Relaxed point defects in Cs3AlIn2Te6 (I4/mcm)

Each is one defect in a periodic cell, named by the atoms that it adds and removes. Nearby atoms may have rearranged, and its site needn't be the most stable one. Unless it was free, the lattice is the bulk crystal's, which may come from another functional.

In in place of one Te atom (Al4Cs12In9Te23, charge -4, atomic moments summing to 0.3 μB), loosely relaxed in r2SCAN+rVV10:
48
Lattice="4.5512 -4.5512 11.0605 -4.5512 4.5512 11.0605 -9.1023 -9.1023 0" pbc="T T T"
Cs -9.074 -8.993 1.865
Cs -4.565 -4.684 1.918
Te -1.444 -3.105 3.78
Te -7.698 -6.017 3.891
Cs -9.185 -9.007 5.523
Cs -4.528 -4.701 5.55
Al -9.131 -4.575 5.536
Al -4.677 -9.223 5.557
Te 1.675 -2.868 6.788
Te -6.043 -7.727 7.224
Te -1.325 -5.878 7.236
Te -7.637 -3.101 7.232
Te -3.119 -1.472 7.205
Te -10.575 -6.012 7.314
In -4.512 0.022 9.145
Cs -4.426 -4.576 9.18
In -9.089 -4.528 9.186
Cs 0.138 -0.232 9.177
In -4.261 -8.843 9.343
In 0.324 -4.232 9.292
Te -7.556 -6.096 10.931
Te -10.646 -2.989 10.936
Te -6.021 -1.479 11.015
Te -2.994 1.544 10.985
Te -6.01 -10.543 11.134
In -2.601 -7.192 11.111
Te 1.651 -6.242 11.348
Te -1.691 -2.937 11.354
In -4.283 -8.8 12.838
Cs -9.01 -9.081 12.928
In -9.321 -4.767 12.87
In -0.11 -4.685 12.856
In -4.507 0.052 12.901
Cs -4.69 -4.579 12.968
Te -7.8 -3.266 14.835
Te 1.377 -3.184 14.836
Te -3.12 -1.453 14.834
Te -1.529 -6.076 14.921
Te -6.033 -7.684 14.968
Te -10.744 -6.185 14.951
Al -0.043 -4.599 16.543
Cs -4.691 -4.524 16.621
Cs 0.081 -0.097 16.568
Al -4.488 0.062 16.566
Te -7.726 -6.055 18.262
Te -1.446 -3.115 18.274
Cs -4.533 -4.437 20.231
Cs -0.232 0.152 20.24

In in place of one Cs atom (Al4Cs11In9Te24, charge +2), relaxed in r2SCAN+rVV10:
48
Lattice="4.5512 -4.5512 11.0605 -4.5512 4.5512 11.0605 -9.1023 -9.1023 0" pbc="T T T"
Cs -4.443 -4.514 1.824
Cs -0.17 -0.067 1.964
Te -7.526 -5.732 3.659
Te -1.399 -3.074 3.846
In -7.863 -7.834 5.515
Al -0.019 -4.57 5.529
Cs -4.453 -4.455 5.521
Al -4.565 -0.047 5.514
Al -4.423 -9.01 5.602
Te -10.133 -6.404 6.866
Te -1.479 -6.046 7.232
Te 1.437 -3.131 7.239
Te -3.071 -1.424 7.2
Te -7.677 -3.123 7.292
Te -5.757 -7.516 7.384
Cs -0.07 -0.174 9.055
In -9.048 -4.732 9.169
In -0.008 -4.596 9.158
Cs -4.502 -4.449 9.215
In -4.558 -0.081 9.177
In -4.492 -9.397 9.282
Te -10.719 -3.172 10.89
Te -6.189 -10.744 11.047
Te 1.439 -6.115 11.049
Te -1.512 -3.129 11.048
Te -3.128 -7.688 11.052
Te -6.105 -1.553 11.056
Te -3.079 1.454 11.053
Te -7.761 -6.153 11.222
In -4.854 -9.036 12.814
Cs -4.558 -4.558 12.917
In -0.022 -4.602 12.937
In -9.313 -4.479 12.94
Cs -0.156 -0.136 12.905
In -4.617 -0.019 12.932
Te -7.678 -3.137 14.811
Te -6.096 -7.641 14.893
Te -1.492 -6.05 14.868
Te 1.446 -3.167 14.864
Te -3.156 -1.472 14.862
Te -10.988 -5.56 15.257
Al -4.468 -8.951 16.503
Cs -4.536 -4.529 16.586
Cs -0.068 -0.108 16.575
Te -7.67 -6.098 18.259
Te -1.463 -3.181 18.303
Cs -4.563 -4.557 20.235
Cs -0.104 -0.176 20.26

In in place of one Cs atom (Al4Cs11In9Te24, charge +1, atomic moments summing to 0.6 μB), relaxed in r2SCAN+rVV10:
48
Lattice="4.5512 -4.5512 11.0605 -4.5512 4.5512 11.0605 -9.1023 -9.1023 0" pbc="T T T"
Cs -4.509 -4.535 1.851
Cs -0.096 -0.083 1.938
Te -7.623 -5.927 3.779
Te -1.426 -3.079 3.837
In -8.302 -8.284 5.51
Cs -4.491 -4.501 5.511
Al -0.011 -4.544 5.522
Al -4.542 -0.026 5.528
Te -10.394 -6.176 7.094
Te -1.458 -6.01 7.24
Te 1.434 -3.067 7.21
Te -3.086 -1.444 7.215
Te -5.935 -7.618 7.257
Te -7.656 -3.104 7.264
Cs -0.09 -0.107 9.084
In -4.569 -9.256 9.219
In -9.09 -4.632 9.168
Cs -4.528 -4.511 9.21
In 0.014 -4.544 9.157
In -4.564 -0.067 9.175
Te 1.476 -6.074 11.039
Te -10.653 -3.108 10.988
Te -6.149 -10.698 11.051
Te -3.116 -7.668 11.05
Te -7.67 -6.108 11.107
Te -1.489 -3.094 11.068
Te -6.095 -1.546 11.056
Te -3.083 1.459 11.055
In -4.711 -9.116 12.876
Cs -4.543 -4.555 12.91
In 0.034 -4.561 12.95
In -9.189 -4.54 12.927
In -4.615 -0.014 12.936
Cs -0.095 -0.041 12.917
Te -7.659 -3.114 14.834
Te -6.029 -7.663 14.883
Te -1.456 -6.012 14.863
Te 1.513 -3.149 14.909
Te -3.138 -1.453 14.864
Te -10.741 -5.834 15.008
Al -4.525 -9.033 16.579
Al -9.042 -4.526 16.582
Cs -4.531 -4.531 16.602
Cs -0.046 -0.056 16.57
Te -7.674 -6.033 18.274
Te -1.449 -3.147 18.301
Cs -4.554 -4.548 20.224
Cs -0.028 -0.1 20.247

In in place of one Al atom (Al3Cs12In9Te24, charge -2), relaxed in r2SCAN+rVV10:
48
Lattice="4.5512 -4.5512 11.0605 -4.5512 4.5512 11.0605 -9.1023 -9.1023 0" pbc="T T T"
Cs -4.39 -4.586 1.86
Cs -0.013 -0.148 1.855
Te -7.517 -6.189 3.458
Te -1.475 -3.06 3.95
Cs -9.097 -8.951 5.531
Cs -4.738 -4.521 5.538
In -8.827 -4.292 5.517
Al -4.552 -9.092 5.585
Te -1.447 -5.996 7.211
Te 1.479 -3.072 7.249
Te -3.101 -1.437 7.181
Te -5.996 -7.652 7.292
Te -10.541 -5.981 7.4
Te -7.36 -2.799 7.81
In 0.001 -4.536 9.135
In -4.576 -0.034 9.146
Cs -9.144 -9.058 9.19
In -4.564 -9.116 9.24
Cs -4.442 -4.659 9.206
In -9.066 -4.499 9.247
Te -6.227 -1.674 10.738
Te -6.114 -10.653 11.026
Te 1.505 -6.049 11.006
Te -1.499 -3.045 11.029
Te -3.111 1.433 11.033
Te -3.057 -7.603 11.089
Te -7.609 -6.049 11.12
Te -10.609 -3.057 11.139
In -4.602 -9.152 12.941
In 0.005 -4.557 12.877
Cs -4.595 -4.396 12.915
In -4.762 -0.204 12.921
Cs -0.144 0.018 12.924
In -9.087 -4.541 13.006
Te -6.191 -7.543 14.547
Te -1.459 -6.01 14.791
Te 1.448 -3.112 14.809
Te -10.552 -5.993 14.957
Te -7.635 -3.08 14.974
Te -3.059 -1.458 14.996
Al -0.007 -4.562 16.532
Cs -8.965 -9.115 16.582
Cs -4.517 -4.734 16.614
Al -4.527 0.028 16.578
Te -1.435 -3.115 18.248
Te -7.662 -5.994 18.341
Cs -4.661 -4.451 20.247
Cs -9.054 -9.133 20.259

Te in place of one Al atom (Al9Cs30In20Te61, charge +1), relaxed in r2SCAN+rVV10:
120
Lattice="13.6535 4.5512 -11.0605 -4.5512 13.6535 -11.0605 13.6535 4.5512 11.0605" pbc="T T T"
Cs 9.049 18.129 -20.265
Te 7.654 15.094 -18.278
Te 12.186 16.779 -18.285
Al 9.105 13.642 -16.576
Al 13.645 18.217 -16.577
Te 12.194 10.56 -14.885
Te 7.659 12.196 -14.862
Te 1.443 15.112 -14.857
Te 10.55 15.088 -14.863
Te 6.017 16.773 -14.877
Te 15.095 16.773 -14.87
In 13.653 9.102 -12.98
Cs 9.088 9.111 -12.94
In 9.118 13.627 -12.918
In -0.018 13.684 -12.914
Cs 4.552 13.654 -12.93
Cs 13.642 13.664 -12.938
Cs 9.149 18.124 -12.891
In 13.659 18.208 -12.92
Cs 18.207 18.203 -12.932
Te 12.129 7.578 -11.119
Te 6.024 10.6 -11.06
Te 15.176 10.625 -11.117
Te 16.706 15.161 -11.066
Te 19.703 21.242 -11.064
Te 10.629 12.126 -11.018
Te 1.49 12.183 -11.043
Te 7.61 15.129 -11.048
Te 12.159 16.71 -11.043
Te 15.165 19.697 -11.039
In 13.644 9.109 -9.343
In 4.524 9.089 -9.189
Cs 9.018 9.057 -9.211
In 9.112 13.64 -9.169
In -0.011 13.67 -9.163
Cs 4.55 13.657 -9.179
Cs 13.705 13.733 -9.205
In 18.196 13.655 -9.185
Cs 9.091 18.189 -9.163
In 13.654 18.212 -9.16
Cs 18.205 18.202 -9.176
Te 15.177 7.571 -7.492
Te 12.108 10.651 -7.506
Te 10.567 6.013 -7.243
Te 5.981 7.655 -7.242
Te 3.095 10.552 -7.246
Te 7.672 12.186 -7.23
Te 16.739 12.194 -7.24
Te 1.43 15.124 -7.225
Te 10.568 15.08 -7.23
Te 19.635 15.089 -7.235
Te 6.007 16.76 -7.247
Te 15.102 16.768 -7.218
Cs 4.56 4.552 -5.521
Al 9.115 4.561 -5.528
Cs 13.654 4.553 -5.519
Cs -0.007 9.118 -5.52
Al 4.534 9.1 -5.531
Cs 9.105 9.097 -5.527
Te 13.659 9.125 -5.506
Cs 18.201 9.106 -5.522
Al 9.113 13.64 -5.52
Al 18.19 13.646 -5.525
Cs 4.554 13.655 -5.533
Cs 13.654 13.655 -5.517
Cs 22.744 13.65 -5.521
Cs 9.107 18.19 -5.521
Al 13.65 18.22 -5.514
Cs 18.205 18.206 -5.516
Te 7.673 6.015 -3.817
Te 16.744 6.011 -3.8
Te 3.092 7.653 -3.814
Te 21.325 7.654 -3.827
Te 5.989 10.549 -3.828
Te 10.566 12.191 -3.802
Te 19.631 12.191 -3.815
Te 7.666 15.083 -3.808
Te 16.74 15.093 -3.816
Te 12.204 16.774 -3.8
Te 12.132 7.574 -3.529
Te 15.208 10.659 -3.506
Cs 4.562 4.546 -1.878
In 9.114 4.561 -1.879
In 4.546 9.103 -1.885
In 22.767 9.101 -1.883
In 9.099 13.643 -1.858
In 18.191 13.648 -1.878
Cs 9.113 18.194 -1.876
Cs 18.287 9.043 -1.833
Cs 9.032 9.155 -1.837
Cs 13.605 13.741 -1.829
In 13.667 9.114 -1.678
Te 3.022 1.531 0.048
Te 7.625 3.059 -0.001
Te 10.63 6.079 -0.031
Te 6.049 7.608 -0.001
Te 21.264 10.597 -0.002
Te 16.677 12.128 -0.031
Te 7.591 12.153 0.021
Te 10.592 15.146 0.02
Te 15.178 7.574 0.093
Te 12.132 10.631 0.09
Cs 4.629 4.597 1.853
In 9.127 4.567 1.87
Cs 9.094 9.089 1.898
Cs 18.215 9.116 1.897
In 22.766 9.098 1.874
In 9.098 13.643 1.902
Cs 13.663 13.67 1.9
In 13.655 9.104 1.951
Te 7.666 5.996 3.818
Te 16.752 6.007 3.83
Te 21.326 7.666 3.823
Te 10.554 12.197 3.833
Te 12.199 7.644 3.853
Te 15.108 10.564 3.855
Al 9.119 4.556 5.53
Al 13.654 9.102 5.547
Te 10.562 6.005 7.247
Te 15.112 7.643 7.238

Te in place of one In atom (Al10Cs30In19Te61, charge +1), relaxed in r2SCAN+rVV10:
120
Lattice="13.6535 4.5512 -11.0605 -4.5512 13.6535 -11.0605 13.6535 4.5512 11.0605" pbc="T T T"
Cs 9.098 18.167 -20.246
Te 7.654 15.08 -18.311
Te 12.189 16.774 -18.307
Al 9.105 13.64 -16.596
Cs 9.066 18.149 -16.579
Al 13.646 18.214 -16.6
Te 12.196 10.565 -14.918
Te 7.659 12.198 -14.88
Te 1.44 15.105 -14.879
Te 10.547 15.088 -14.879
Te 5.997 16.756 -14.875
Te 15.091 16.777 -14.882
Cs 9.055 9.134 -12.951
In 13.644 9.097 -13.039
Cs 13.629 13.7 -12.952
In 9.104 13.64 -12.935
In -0.008 13.668 -12.933
Cs 4.548 13.653 -12.934
Cs 9.105 18.194 -12.927
In 13.646 18.226 -12.946
Cs 18.205 18.204 -12.936
Te 12.101 7.548 -11.198
Te 15.187 10.639 -11.187
Te 6.038 10.608 -11.051
Te 10.621 12.135 -11.057
Te 1.491 12.164 -11.062
Te 7.607 15.145 -11.061
Te 16.688 15.144 -11.06
Te 12.148 16.725 -11.066
Te 15.152 19.717 -11.067
Te 19.721 21.261 -11.063
In 4.535 9.102 -9.18
Cs 9.07 9.101 -9.187
Te 13.661 9.078 -9.192
In 9.106 13.644 -9.19
In -0.007 13.662 -9.187
Cs 4.549 13.657 -9.182
Cs 13.658 13.688 -9.186
In 18.202 13.653 -9.185
Cs 9.096 18.198 -9.19
In 13.651 18.222 -9.184
Cs 18.203 18.202 -9.192
Te 10.561 6.005 -7.246
Te 5.982 7.653 -7.241
Te 3.095 10.554 -7.236
Te 7.674 12.185 -7.248
Te 16.748 12.203 -7.243
Te 1.43 15.119 -7.247
Te 10.568 15.078 -7.249
Te 19.646 15.095 -7.245
Te 6.007 16.755 -7.238
Te 15.099 16.772 -7.249
Te 15.116 7.64 -7.085
Te 12.222 10.537 -7.105
Cs 4.553 4.557 -5.53
Al 9.107 4.553 -5.529
Cs 0.009 9.112 -5.528
Al 4.535 9.098 -5.526
Cs 9.057 9.071 -5.518
Cs 18.26 9.135 -5.515
Al 9.11 13.642 -5.541
Cs 22.75 13.646 -5.532
Cs 4.552 13.653 -5.531
Cs 13.689 13.699 -5.518
Al 18.2 13.656 -5.527
Cs 9.091 18.196 -5.529
Al 13.649 18.213 -5.533
Cs 18.202 18.205 -5.53
Al 13.667 9.092 -5.367
Te 16.735 6.019 -3.854
Te 10.573 12.182 -3.858
Te 7.652 5.993 -3.816
Te 3.088 7.644 -3.8
Te 12.19 7.641 -3.753
Te 21.327 7.662 -3.817
Te 5.987 10.542 -3.816
Te 15.118 10.567 -3.752
Te 19.648 12.211 -3.814
Te 7.669 15.08 -3.821
Te 16.756 15.105 -3.814
Te 12.204 16.767 -3.816
Cs 4.593 4.524 -1.888
In 9.105 4.552 -1.873
In 4.543 9.099 -1.876
Cs 9.092 9.104 -1.874
Cs 18.219 9.096 -1.869
In 22.766 9.108 -1.875
In 9.113 13.629 -1.887
Cs 13.654 13.663 -1.868
In 18.198 13.656 -1.872
Cs 9.126 18.154 -1.89
In 13.656 9.101 -1.818
Te 3.029 1.521 0.009
Te 7.61 3.05 0.008
Te 10.611 6.055 -0.003
Te 6.038 7.59 -0.003
Te 15.168 7.589 0.023
Te 12.143 10.614 0.019
Te 21.269 10.617 0
Te 7.603 12.138 -0.012
Te 16.7 12.146 -0.002
Te 10.61 15.128 -0.004
Cs 4.583 4.554 1.876
In 9.118 4.552 1.879
Cs 9.098 9.099 1.873
In 13.654 9.102 1.883
Cs 18.211 9.106 1.872
In 22.762 9.103 1.873
In 9.104 13.631 1.875
Cs 13.661 13.657 1.872
Te 7.667 5.999 3.818
Te 16.748 6.004 3.82
Te 12.199 7.648 3.809
Te 21.318 7.662 3.815
Te 15.102 10.559 3.812
Te 10.561 12.197 3.818
Al 9.121 4.559 5.533
Al 13.652 9.1 5.497
Te 15.11 7.641 7.207
Te 10.569 6.011 7.26

One Cs vacancy (Al10Cs29In20Te60, charge -1), relaxed in r2SCAN+rVV10:
119
Lattice="13.6535 4.5512 -11.0605 -4.5512 13.6535 -11.0605 13.6535 4.5512 11.0605" pbc="T T T"
Te 7.636 15.072 -18.259
Te 12.239 16.735 -18.263
Al 9.104 13.627 -16.59
Al 13.682 18.204 -16.593
Te 12.212 10.535 -14.871
Te 7.658 12.178 -14.868
Te 1.434 15.096 -14.872
Te 10.568 15.072 -14.918
Te 5.969 16.741 -14.919
Te 15.13 16.759 -14.869
In 9.144 13.646 -12.966
In 13.661 18.244 -12.966
Cs 9.117 9.092 -12.925
In 13.65 9.092 -12.915
In -0.008 13.657 -12.916
Cs 4.566 13.66 -12.943
Cs 13.65 13.664 -12.941
Cs 18.215 18.221 -12.924
Te 6.053 10.603 -11.059
Te 15.163 10.62 -11.067
Te 1.521 12.144 -11.067
Te 10.61 12.142 -11.053
Te 7.626 15.161 -11.105
Te 16.705 15.158 -11.058
Te 12.148 16.726 -11.106
Te 15.164 19.713 -11.054
Te 12.182 7.594 -11.014
Te 19.713 21.285 -11.014
In 4.551 9.103 -9.182
Cs 9.111 9.095 -9.179
In 13.697 9.111 -9.155
In 0.011 13.61 -9.156
Cs 4.569 13.663 -9.192
In 9.097 13.665 -9.204
Cs 13.647 13.671 -9.193
In 18.205 13.655 -9.182
In 13.643 18.198 -9.205
Cs 18.214 18.216 -9.179
Cs 13.654 4.553 -8.74
Te 12.206 10.577 -7.255
Te 1.474 15.101 -7.255
Te 10.54 15.109 -7.251
Te 6.007 16.769 -7.251
Te 10.518 6.021 -7.201
Te 5.992 7.65 -7.242
Te 15.121 7.686 -7.199
Te 3.109 10.556 -7.242
Te 7.659 12.216 -7.249
Te 16.754 12.212 -7.242
Te 19.658 15.097 -7.242
Te 15.094 16.762 -7.249
Cs 4.541 4.545 -5.53
Al 9.075 4.552 -5.531
Cs 0.012 9.087 -5.53
Al 4.551 9.103 -5.53
Cs 9.089 9.118 -5.529
Al 13.652 9.131 -5.53
Cs 18.216 9.112 -5.529
Cs 22.763 13.644 -5.53
Cs 4.563 13.661 -5.531
Al 9.1 13.666 -5.527
Cs 13.649 13.664 -5.529
Al 18.206 13.654 -5.53
Al 13.643 18.202 -5.528
Cs 18.193 18.195 -5.528
Te 16.788 6.015 -3.86
Te 12.188 7.685 -3.859
Te 7.626 5.997 -3.807
Te 3.107 7.655 -3.814
Te 21.323 7.661 -3.811
Te 5.996 10.551 -3.814
Te 15.098 10.579 -3.807
Te 10.544 12.221 -3.81
Te 19.653 12.207 -3.815
Te 7.658 15.109 -3.804
Te 16.758 15.1 -3.815
Te 12.2 16.76 -3.805
Cs 13.654 4.552 -2.316
Cs 4.54 4.536 -1.864
In 9.096 4.512 -1.905
In 4.551 9.103 -1.873
Cs 9.107 9.092 -1.881
In 13.613 9.11 -1.906
Cs 18.191 9.096 -1.883
In 22.765 9.1 -1.854
In 9.107 13.665 -1.853
Cs 13.639 13.664 -1.865
In 18.205 13.653 -1.875
Te 3.045 1.472 0.046
Te 7.593 3.043 0.007
Te 10.609 6.03 -0.044
Te 6.052 7.599 0.002
Te 15.131 7.595 -0.045
Te 12.146 10.615 0.006
Te 21.236 10.613 -0.006
Te 7.593 12.138 -0.005
Te 16.703 12.152 0.001
Te 10.576 15.162 0.048
Cs 13.655 4.551 1.745
Cs 4.543 4.541 1.881
In 9.114 4.558 1.856
Cs 9.108 9.087 1.868
In 13.659 9.091 1.856
Cs 18.186 9.094 1.868
In 22.746 9.147 1.906
In 9.059 13.647 1.907
Cs 13.646 13.66 1.881
Te 7.664 5.995 3.812
Te 16.75 5.987 3.809
Te 12.216 7.647 3.808
Te 21.283 7.655 3.806
Te 15.097 10.54 3.811
Te 10.55 12.18 3.806
Al 9.114 4.555 5.533
Cs 13.654 4.55 5.535
Al 13.656 9.09 5.532
Te 10.557 5.998 7.256
Te 15.099 7.647 7.255
Cs 13.655 4.551 9.317
